Relaxed point defects in SrLa3Al4O12 (P4/mmm)

Each is one defect in a periodic cell, named by the atoms that it adds and removes. Nearby atoms may have rearranged, and its site needn't be the most stable one. Unless it was free, the lattice is the bulk crystal's, which may come from another functional.

One O vacancy (Al16La12O47Sr4), relaxed in r2SCAN:
79
Lattice="-7.5808 -7.5808 0 0 7.5808 7.5877 -15.1616 15.1616 15.1753" pbc="T T T"
Al -9.461 -5.681 1.897
O -7.518 -5.518 1.897
O -1.973 -0.004 1.897
Sr -7.592 0.028 3.814
O -5.65 1.924 3.793
O -1.92 1.91 3.793
Al -9.46 -1.872 5.696
O -9.518 0 5.691
Al -9.46 1.872 5.686
O -7.579 1.948 5.69
Al -5.699 1.897 5.691
O -5.66 3.79 5.66
O -1.916 3.79 5.688
O -3.793 5.696 5.701
La -7.654 3.79 7.512
La -11.344 0.038 7.567
O -13.231 1.924 7.589
O -9.5 1.91 7.588
La -11.392 3.79 7.607
O -1.929 5.667 7.592
Sr -0.011 7.553 7.568
O -5.673 2.057 7.654
O -5.673 5.524 7.654
Al -17.043 1.897 9.485
O -15.159 1.932 9.485
O -11.369 1.928 9.485
O -13.27 3.79 9.485
O -9.499 3.79 9.485
O -7.518 5.518 9.485
O -11.369 5.653 9.485
Al -9.461 5.681 9.485
Al -5.701 5.871 9.485
O -9.554 7.584 9.485
O -5.617 7.624 9.485
Al -5.698 9.477 9.485
La -15.141 3.79 11.358
La -11.392 3.79 11.362
O -13.231 5.656 11.381
O -9.5 5.671 11.381
La -11.344 7.543 11.402
Sr -15.173 7.553 11.401
O -9.51 9.494 11.377
La -11.301 11.371 11.45
O -18.954 5.696 13.268
Al -17.04 5.709 13.273
O -17.099 7.581 13.278
O -13.224 7.581 13.278
Al -17.04 9.452 13.283
O -15.16 9.529 13.279
Al -13.279 9.478 13.278
O -11.373 9.465 13.268
O -13.24 11.371 13.309
O -9.497 11.371 13.281
O -7.579 13.214 13.277
Al -5.699 13.264 13.279
Sr -15.173 7.609 15.155
O -17.091 9.494 15.18
La -15.141 11.371 15.198
O -13.231 13.237 15.176
O -9.5 13.252 15.176
La -11.344 15.124 15.155
O -19.024 9.638 17.072
O -17.024 11.371 17.072
O -19.024 13.105 17.072
O -15.159 13.23 17.072
Al -17.043 13.265 17.072
Al -13.279 13.266 17.072
O -13.198 15.119 17.072
Al -13.282 16.871 17.072
O -20.834 13.105 18.903
O -13.253 17.218 18.903
O -17.091 13.248 18.965
La -18.925 15.2 18.99
La -15.234 18.952 19.044
O -20.805 15.162 20.866
O -18.954 17.046 20.876
O -15.16 20.795 20.867
Al -13.279 20.845 20.866
La -18.881 18.952 22.694
